Relaxed point defects in Cs2ZrO3 (Cmcm)

Each is one defect in a periodic cell, named by the atoms that it adds and removes. Nearby atoms may have rearranged, and its site needn't be the most stable one. Unless it was free, the lattice is the bulk crystal's, which may come from another functional.

Cs in place of one O atom (Cs17O23Zr8, charge -3), loosely relaxed in r2SCAN:
48
Lattice="0 7.7292 -5.9539 0 7.7292 5.9539 11.3511 0 0" pbc="T T T"
O 5.659 6.393 -4.451
Zr 11.28 7.97 -4.55
Cs 3.711 8.945 -4.425
Cs 7.554 8.907 -4.315
O 4.336 3.846 -2.95
O 9.982 7.519 -2.986
O 1.311 7.853 -3.009
O 4.316 11.539 -2.91
O 6.991 11.518 -2.911
Cs 2.081 2.547 -1.566
O 1.042 5.303 -1.614
Cs 3.765 6.57 -1.63
Cs 7.539 6.557 -1.583
Cs 9.14 2.393 -1.471
Zr 0.097 7.006 -1.519
Cs 1.834 10.519 -1.511
Cs 9.533 10.499 -1.498
Zr 5.644 3.175 -1.425
O 5.608 8.978 -1.368
Zr 5.666 10.899 -1.437
O 1.391 7.889 -0.055
O 9.946 15.069 -0.108
O 1.3 15.178 -0.107
O 4.317 3.867 0.034
O 10.045 7.782 -0.043
O 4.332 11.578 0.044
O 6.972 3.779 0.077
O 7.012 11.542 0.054
Cs 11.275 3.92 0.58
O 0.061 10.366 1.325
Zr 0.013 8.439 1.402
Cs 3.852 8.898 1.414
Cs 7.505 8.901 1.355
Zr 5.647 4.457 1.546
Zr 5.666 12.198 1.535
Cs 2.445 5.571 1.56
O 5.654 6.396 1.601
Cs 9.51 12.544 1.627
Cs 1.851 12.616 1.559
Cs 8.807 5.595 1.668
O 1.347 7.838 2.936
O 9.998 7.855 2.921
O 6.99 11.508 2.996
O 0.056 5.096 3.91
Zr 11.319 6.989 4.301
O 5.49 8.98 4.551
Cs 3.797 6.577 4.679
Cs 7.364 6.63 4.755

Cs in place of one O atom (Cs17O23Zr8, charge +2, atomic moments summing to 0.5 μB), loosely relaxed in r2SCAN:
48
Lattice="0 7.7292 -5.9539 0 7.7292 5.9539 11.3511 0 0" pbc="T T T"
Cs 7.518 8.864 -4.552
O 5.679 6.422 -4.492
Zr 0.007 7.737 -4.485
Cs 3.841 8.857 -4.423
O 10.086 7.226 -2.992
O 4.319 11.535 -2.994
O 6.996 11.495 -3.003
O 1.361 7.692 -2.928
Cs 7.487 6.619 -1.694
Cs 9.452 2.791 -1.621
Cs 3.915 6.614 -1.614
Cs 2.014 2.657 -1.504
Zr 5.706 3.183 -1.511
O 5.646 8.998 -1.486
Cs 9.34 10.382 -1.506
Zr 5.646 10.913 -1.508
Zr 0.099 7.015 -1.357
Cs 1.9 10.516 -1.402
O 0.28 5.133 -0.943
O 10.069 7.84 -0.062
O 4.356 3.763 -0.016
O 7.03 3.807 -0.025
O 1.377 7.916 0.013
O 4.329 11.577 -0.002
O 6.987 11.57 -0.031
O 1.267 14.942 -0.026
Cs 9.403 12.56 1.324
Cs 11.337 3.6 1.464
Zr 5.674 4.414 1.466
Cs 2.513 5.683 1.479
Cs 8.827 5.692 1.462
O 5.671 6.338 1.462
Zr 11.349 8.526 1.467
Cs 3.896 8.939 1.479
Cs 7.451 8.945 1.454
O 11.344 10.432 1.458
Zr 5.676 12.229 1.466
Cs 1.948 12.551 1.602
O 9.971 7.92 2.924
O 7.023 11.579 2.935
O 1.28 7.845 2.999
O 4.366 11.569 2.965
O 11.06 5.14 3.882
Zr 11.252 7.022 4.294
O 5.707 8.997 4.422
Cs 3.865 6.617 4.631
Cs 7.437 6.62 4.56
O 10 7.712 5.867

Cs in place of one O atom (Cs17O23Zr8, charge -2, atomic moments summing to 0.3 μB), loosely relaxed in r2SCAN:
48
Lattice="0 7.7292 -5.9539 0 7.7292 5.9539 11.3511 0 0" pbc="T T T"
Zr 11.307 7.943 -4.56
O 5.677 6.402 -4.452
Cs 3.704 8.941 -4.415
Cs 7.506 8.896 -4.305
O 10.014 7.497 -2.997
O 1.336 7.819 -3.001
O 4.336 3.842 -2.95
O 4.323 11.535 -2.918
O 6.979 11.542 -2.914
O 0.974 5.26 -1.561
Cs 3.784 6.586 -1.637
Cs 7.557 6.552 -1.581
Cs 9.126 2.373 -1.457
Cs 2.049 2.556 -1.53
Zr 0.111 7.002 -1.517
Cs 1.837 10.532 -1.522
Cs 9.53 10.49 -1.532
Zr 5.646 3.189 -1.433
O 5.678 8.997 -1.374
Zr 5.664 10.917 -1.438
O 1.391 7.895 -0.061
O 9.972 15.049 -0.108
O 1.318 15.143 -0.109
O 4.322 3.844 0.034
O 10.055 7.764 -0.046
O 4.334 11.586 0.041
O 6.963 3.808 0.061
O 7.001 11.565 0.05
Cs 11.231 3.885 0.69
O 11.321 10.366 1.304
Zr 0.008 8.445 1.396
Cs 3.849 8.911 1.423
Cs 7.491 8.929 1.365
Zr 5.641 4.459 1.538
Cs 2.443 5.56 1.547
Zr 5.66 12.21 1.534
O 5.64 6.394 1.573
Cs 9.488 12.543 1.635
Cs 1.841 12.588 1.578
Cs 8.775 5.648 1.656
O 1.347 7.838 2.924
O 10.006 7.864 2.923
O 6.981 11.539 3.003
O 11.349 5.097 3.877
Zr 11.331 6.984 4.292
O 5.622 8.992 4.531
Cs 3.826 6.609 4.663
Cs 7.411 6.605 4.767

Zr in place of one O atom (Cs16O23Zr9, charge +2), relaxed in r2SCAN:
48
Lattice="0 7.7292 -5.9539 0 7.7292 5.9539 11.3511 0 0" pbc="T T T"
O 5.667 6.515 -4.784
Cs 3.896 8.934 -4.518
Cs 7.457 8.922 -4.505
Zr 11.349 7.999 -4.023
O 4.365 4.032 -3.086
O 6.978 4.023 -3.088
O 1.315 7.166 -2.76
O 10.035 7.16 -2.761
Cs 2.234 2.876 -1.956
Cs 9.121 2.886 -1.954
Zr 5.67 3.342 -1.579
Cs 3.877 6.598 -1.549
Cs 7.476 6.594 -1.532
Zr 5.678 10.928 -1.549
O 5.677 9.008 -1.447
Cs 1.92 10.199 -1.444
Cs 9.448 10.212 -1.443
O 11.341 13.277 -1.272
Zr 0.001 6.611 -1.177
O 0.003 4.614 -0.645
O 4.342 3.947 -0.076
O 7.01 3.928 -0.079
O 4.337 11.604 -0.095
O 7.011 11.613 -0.095
Zr -0.001 2.583 0.055
O 1.306 7.475 0.115
O 10.045 7.474 0.114
O 1.264 1.011 0.23
O 10.087 1.009 0.232
Cs 1.858 12.629 1.127
Cs 9.479 12.638 1.126
O 11.348 10.2 1.252
Zr 5.671 12.33 1.345
Zr 5.682 4.518 1.447
Cs 3.92 8.79 1.377
Cs 7.445 8.808 1.372
Zr -0.001 8.322 1.543
O 5.697 6.435 1.6
Cs 1.99 5.074 1.814
Cs 9.362 5.076 1.818
O 4.35 3.817 2.906
O 7.009 3.803 2.904
O 1.339 7.86 3.115
O 10.006 7.865 3.114
O 5.655 9.153 4.304
Cs 7.431 6.696 4.449
Cs 3.904 6.684 4.458
Zr 11.346 7.458 4.589

Zr in place of one O atom (Cs16O23Zr9, charge +4), relaxed in r2SCAN:
48
Lattice="0 7.7292 -5.9539 0 7.7292 5.9539 11.3511 0 0" pbc="T T T"
O 5.672 6.41 -4.903
Cs 3.96 8.843 -4.574
Cs 7.385 8.843 -4.576
Zr 11.349 7.697 -4.227
O 1.3 7.169 -2.839
O 10.05 7.162 -2.84
Cs 2.281 2.978 -1.89
Cs 9.067 2.975 -1.889
Zr 5.676 3.308 -1.618
Cs 3.903 6.566 -1.604
Cs 7.449 6.567 -1.603
O 5.676 8.914 -1.607
Cs 2.042 10.038 -1.58
Cs 9.302 10.032 -1.586
Zr 5.674 10.834 -1.619
Zr 0 6.629 -1.206
O 0 4.672 -0.613
O 4.338 3.921 -0.119
O 7.012 3.924 -0.119
O 4.336 11.472 -0.147
O 7.013 11.477 -0.149
O 1.306 7.483 0.076
O 10.045 7.482 0.076
O 11.348 14.238 0.095
Zr 0.001 2.769 0.28
O 1.27 1.296 0.423
O 10.081 1.3 0.432
Cs 1.995 12.415 1.117
Cs 9.357 12.408 1.116
O -0.001 10.151 1.16
Zr 5.675 12.233 1.275
Zr 5.675 4.471 1.413
Cs 3.925 8.769 1.406
Cs 7.423 8.769 1.411
Zr -0.001 8.304 1.483
O 5.674 6.383 1.595
Cs 2.18 5.134 1.684
Cs 9.171 5.131 1.682
O 4.373 11.697 2.814
O 6.978 11.701 2.814
O 4.339 3.745 2.855
O 7.01 3.745 2.855
O 1.332 7.899 3.174
O 10.021 7.901 3.175
O 5.681 9.121 4.292
Cs 3.954 6.624 4.444
Cs 7.402 6.622 4.445
Zr 0.002 7.933 4.614

Zr in place of one O atom (Cs16O23Zr9, charge -2), loosely relaxed in r2SCAN:
48
Lattice="0 7.7292 -5.9539 0 7.7292 5.9539 11.3511 0 0" pbc="T T T"
Zr 0.004 8.347 -4.555
O 5.67 6.434 -4.528
Cs 3.774 8.921 -4.458
Cs 7.588 8.917 -4.453
O 4.351 3.913 -2.978
O 6.997 3.894 -2.985
O 1.336 7.697 -2.952
O 10.014 7.697 -2.955
O 4.361 11.579 -2.953
O 6.991 11.571 -2.958
Cs 2.019 2.653 -1.562
Cs 9.343 2.658 -1.571
Zr 5.671 3.263 -1.481
O 11.34 5.08 -1.519
Cs 3.784 6.6 -1.508
Cs 7.567 6.596 -1.511
Zr 11.349 7.041 -1.516
Cs 1.822 10.428 -1.523
Cs 9.541 10.438 -1.52
Zr 5.678 10.932 -1.471
O 0.009 12.896 -1.534
O 5.677 9.011 -1.409
O 4.355 3.922 0.006
O 6.994 3.914 0.004
O 1.335 7.705 -0.01
O 10.012 7.705 -0.011
O 4.345 11.596 0.004
O 7.007 11.604 0
O 1.361 15.229 0.025
O 9.993 15.231 0.023
Zr 11.343 3.456 0.345
Cs 7.528 8.848 1.448
O 11.343 10.281 1.375
Zr 5.675 4.527 1.509
Zr 11.35 8.361 1.468
Cs 3.827 8.848 1.469
Zr 5.674 12.254 1.477
Cs 1.818 12.667 1.466
Cs 9.527 12.673 1.463
O 5.679 6.449 1.562
Cs 2.008 5.136 1.713
Cs 9.341 5.132 1.707
O 1.346 7.772 2.965
O 10.005 7.764 2.964
Cs 7.5 6.65 4.537
Zr 0.002 7.082 4.473
O 5.65 9.071 4.454
Cs 3.851 6.631 4.551

Zr in place of one O atom (Cs16O23Zr9, charge -4), loosely relaxed in r2SCAN:
48
Lattice="0 7.7292 -5.9539 0 7.7292 5.9539 11.3511 0 0" pbc="T T T"
Zr 0.006 8.478 -4.578
O 5.939 6.34 -4.522
Cs 7.601 8.854 -4.528
Cs 3.897 8.721 -4.312
O 4.4 3.894 -2.955
O 9.889 7.668 -2.986
O 6.964 11.591 -2.963
O 1.217 7.949 -2.851
O 4.299 11.56 -2.934
O 10.919 12.799 -1.833
O 11.036 5.218 -1.626
Cs 7.484 6.53 -1.573
O 5.711 8.954 -1.555
Cs 9.43 10.395 -1.594
Zr 5.664 3.078 -1.461
Zr 11.206 7.14 -1.528
Zr 5.647 10.879 -1.484
Cs 9.46 2.626 -1.41
Cs 1.755 10.57 -1.397
Cs 1.702 3.192 -1.265
Cs 3.759 6.585 -1.304
O 4.323 3.836 0.039
O 6.959 3.897 0.008
O 9.932 7.831 -0.021
O 7.037 11.444 -0.001
O 1.246 7.566 0.091
O 4.372 11.444 0.061
O 9.981 15.23 0.094
O 0.045 10.352 1.254
Cs 9.438 5.064 1.406
O 5.539 6.406 1.391
O 10.764 2.596 1.453
Zr 5.608 4.471 1.482
Zr 11.311 8.434 1.499
Cs 7.45 8.778 1.542
Zr 5.751 12.156 1.502
Cs 3.62 8.923 1.626
Cs 1.94 12.638 1.609
Cs 9.589 12.67 1.576
Cs 1.809 5.093 1.829
O 9.893 7.892 2.896
O 1.288 7.976 3.032
O 7.031 11.541 2.995
Cs 4.539 6.667 4.428
Zr 11.169 7.002 4.421
Cs 7.86 6.358 4.534
O 6.408 9.016 4.463
Zr 2.198 8.166 5.194

Zr in place of one O atom (Cs16O23Zr9, charge +3, atomic moments summing to 0.5 μB), loosely relaxed in r2SCAN:
48
Lattice="0 7.7292 -5.9539 0 7.7292 5.9539 11.3511 0 0" pbc="T T T"
O 5.645 6.431 -4.844
Cs 3.856 8.927 -4.593
Cs 7.383 8.852 -4.57
Zr 11.35 7.641 -4.283
O 1.298 7.093 -2.862
O 10.037 7.139 -2.851
Cs 9.091 2.902 -1.907
Cs 2.292 2.986 -1.772
Zr 5.708 3.316 -1.599
Cs 3.901 6.593 -1.62
Cs 7.471 6.562 -1.58
O 5.691 8.943 -1.591
Cs 2.013 10.045 -1.596
Cs 9.334 10.016 -1.586
Zr 5.687 10.867 -1.598
Zr 11.335 6.625 -1.228
O 11.31 4.681 -0.609
O 7.047 3.929 -0.102
O 4.385 3.96 -0.109
O 4.338 11.499 -0.13
O 7.011 11.513 -0.126
O 1.295 7.51 0.039
O 10.031 7.486 0.061
O 11.335 14.136 0.075
O 1.211 1.115 0.295
Zr 11.297 2.741 0.261
O 10.058 1.194 0.369
O 11.306 10.17 1.121
Cs 9.34 12.412 1.13
Cs 1.979 12.364 1.166
Zr 5.667 12.248 1.309
Zr 5.713 4.496 1.425
Cs 3.911 8.799 1.422
Cs 7.427 8.774 1.386
Zr 11.342 8.321 1.472
O 5.708 6.411 1.606
Cs 2.214 5.217 1.674
Cs 9.207 5.162 1.703
O 4.376 11.683 2.842
O 6.988 11.707 2.826
O 4.37 3.777 2.866
O 7.036 3.766 2.88
O 1.345 7.929 3.12
O 10.021 7.889 3.124
O 5.692 9.127 4.326
Cs 3.949 6.662 4.494
Cs 7.427 6.655 4.458
Zr 0.025 7.886 4.605

Zr in place of one O atom (Cs16O23Zr9, charge +1, atomic moments summing to 1.7 μB), loosely relaxed in r2SCAN:
48
Lattice="0 7.7292 -5.9539 0 7.7292 5.9539 11.3511 0 0" pbc="T T T"
O 5.643 6.519 -4.749
Cs 3.837 8.967 -4.527
Cs 7.504 8.951 -4.518
Zr 11.348 7.889 -4.121
O 4.36 4.017 -3.075
O 6.984 4.032 -3.073
O 1.313 7.111 -2.745
O 10.032 7.13 -2.737
Cs 2.17 2.874 -1.855
Cs 9.181 2.874 -1.865
Zr 5.674 3.348 -1.572
Cs 3.864 6.631 -1.555
Cs 7.497 6.616 -1.527
O 5.7 9.033 -1.467
Cs 9.449 10.227 -1.487
Cs 1.884 10.258 -1.491
Zr 5.68 10.954 -1.548
O 0.025 13.248 -1.265
Zr 11.349 6.614 -1.176
O 11.349 4.658 -0.572
O 4.352 3.97 -0.076
O 7.003 3.953 -0.072
O 4.339 11.608 -0.081
O 7.009 11.637 -0.083
O 1.278 0.505 0.148
O 10.074 0.489 0.149
O 10.036 7.54 0.095
O 1.308 7.556 0.082
Zr 11.347 2.522 0.264
Cs 9.466 12.664 1.145
O 11.335 10.29 1.22
Cs 1.888 12.667 1.156
Zr 5.68 4.551 1.449
Cs 3.878 8.843 1.393
Cs 7.466 8.848 1.399
Zr 5.668 12.335 1.363
Zr 11.346 8.396 1.498
O 5.682 6.47 1.569
Cs 2.014 5.169 1.788
Cs 9.353 5.157 1.809
O 4.356 3.848 2.915
O 7.003 3.852 2.917
O 1.342 7.924 3.033
O 10.011 7.914 3.041
O 5.675 9.156 4.317
Cs 3.876 6.723 4.472
Cs 7.468 6.726 4.468
Zr 0.008 7.433 4.54

Zr in place of one O atom (Cs16O23Zr9, charge +5, atomic moments summing to 0.5 μB), relaxed in r2SCAN:
48
Lattice="0 7.7292 -5.9539 0 7.7292 5.9539 11.3511 0 0" pbc="T T T"
O 5.672 6.366 -4.885
Cs 3.971 8.819 -4.579
Cs 7.369 8.818 -4.583
Zr 11.343 7.704 -4.233
O 1.292 7.2 -2.865
O 10.052 7.178 -2.866
Cs 2.252 2.977 -1.934
Cs 9.095 2.977 -1.92
Zr 5.675 3.258 -1.602
Cs 3.911 6.546 -1.625
Cs 7.433 6.548 -1.621
O 5.67 8.891 -1.607
Cs 2.085 10.048 -1.596
Cs 9.259 10.042 -1.605
Zr 5.672 10.808 -1.617
Zr 0 6.649 -1.215
O 0.002 4.686 -0.582
O 4.329 3.882 -0.119
O 7.018 3.885 -0.119
O 4.335 11.444 -0.138
O 7.014 11.442 -0.14
O 1.303 7.496 0.052
O 10.05 7.499 0.051
O 11.343 14.302 0.051
Zr 0.006 2.903 0.425
O 1.256 1.42 0.471
O 10.092 1.435 0.502
Cs 2.016 12.438 1.084
Cs 9.342 12.417 1.085
O 0.009 10.153 1.199
Zr 5.676 12.191 1.285
Zr 5.674 4.43 1.412
Cs 3.941 8.75 1.397
Cs 7.413 8.753 1.406
Zr 0.002 8.307 1.46
O 5.677 6.343 1.59
Cs 2.269 5.182 1.663
Cs 9.079 5.179 1.66
O 4.367 11.649 2.829
O 6.984 11.65 2.83
O 4.335 3.717 2.858
O 7.011 3.714 2.857
O 1.328 7.896 3.184
O 10.029 7.911 3.189
O 5.681 9.073 4.317
Cs 3.976 6.607 4.45
Cs 7.385 6.601 4.455
Zr 0.007 7.973 4.59

Zr in place of one O atom (Cs16O23Zr9, charge -1, atomic moments summing to 2.5 μB), loosely relaxed in r2SCAN:
48
Lattice="0 7.7292 -5.9539 0 7.7292 5.9539 11.3511 0 0" pbc="T T T"
O 5.668 6.481 -4.54
Cs 3.742 8.959 -4.519
Cs 7.617 8.964 -4.514
Zr 0.003 8.082 -4.425
O 1.33 7.44 -2.885
O 10.022 7.439 -2.884
Cs 1.985 2.622 -1.697
Cs 9.367 2.628 -1.704
Cs 3.833 6.636 -1.62
Cs 7.519 6.633 -1.621
Cs 1.833 10.468 -1.575
Cs 9.52 10.467 -1.569
Zr 5.674 3.27 -1.545
Zr 5.678 10.964 -1.522
Zr 0 6.956 -1.364
O 5.684 9.043 -1.431
O 11.349 12.832 -1.361
O 11.348 5.025 -0.838
O 4.357 3.907 -0.061
O 6.992 3.903 -0.059
O 4.351 11.639 -0.051
O 1.328 7.798 0.014
O 10.024 7.797 0.016
O 7 11.643 -0.049
O 1.362 15.248 0.027
O 9.991 15.248 0.029
Zr 11.342 3.402 0.849
Zr 5.675 4.521 1.445
Cs 3.845 8.891 1.371
Cs 7.505 8.892 1.373
Zr 5.674 12.294 1.432
Cs 1.847 12.62 1.378
Cs 9.502 12.622 1.377
Cs 2.252 5.359 1.533
Cs 9.094 5.368 1.54
O 5.672 6.443 1.492
Zr 0.001 8.384 1.54
O 0.001 10.296 1.646
O 4.36 3.852 2.936
O 6.992 3.857 2.938
O 4.35 11.658 2.92
O 6.997 11.656 2.918
O 1.337 7.718 3
O 10.015 7.721 3.001
O 5.668 9.077 4.392
Cs 3.847 6.666 4.525
Cs 7.499 6.677 4.532
Zr 0 7.008 4.51

Zr in place of one O atom (Cs16O23Zr9, charge -3, atomic moments summing to 0.6 μB), loosely relaxed in r2SCAN:
48
Lattice="0 7.7292 -5.9539 0 7.7292 5.9539 11.3511 0 0" pbc="T T T"
O 5.879 6.357 -4.523
Zr 11.324 8.489 -4.537
Cs 7.558 8.83 -4.545
Cs 3.857 8.76 -4.284
O 4.413 3.865 -2.969
O 9.91 7.676 -2.979
O 4.294 11.516 -2.967
O 1.235 7.941 -2.854
O 10.825 12.794 -1.75
O 11.063 5.229 -1.578
Cs 7.509 6.552 -1.576
O 5.681 8.955 -1.554
Cs 9.381 10.38 -1.598
Zr 5.711 3.097 -1.49
Zr 11.234 7.15 -1.509
Zr 5.632 10.878 -1.493
Cs 9.464 2.643 -1.407
Cs 1.711 10.6 -1.357
Cs 1.736 3.193 -1.335
Cs 3.787 6.584 -1.289
O 4.345 3.728 0.028
O 6.975 3.922 -0.018
O 9.97 7.877 -0.01
O 4.366 11.475 0.04
O 7.024 11.455 -0.011
O 1.27 7.562 0.105
O 9.954 15.257 0.117
O 0.155 10.35 1.348
Cs 9.445 5.066 1.412
O 5.474 6.377 1.351
O 10.87 2.632 1.48
Zr 5.607 4.451 1.461
Zr 11.347 8.433 1.519
Cs 7.443 8.766 1.533
Zr 5.747 12.172 1.488
Cs 3.614 8.953 1.591
Cs 9.618 12.646 1.575
Cs 1.979 12.767 1.578
Cs 1.811 5.105 1.846
O 9.905 7.898 2.896
O 6.95 3.864 2.974
O 7.052 11.576 2.982
O 1.294 7.879 3.066
Cs 4.538 6.644 4.303
Zr 11.103 6.998 4.436
O 6.376 9.015 4.43
Cs 7.835 6.332 4.557
Zr 2.167 8.051 5.221
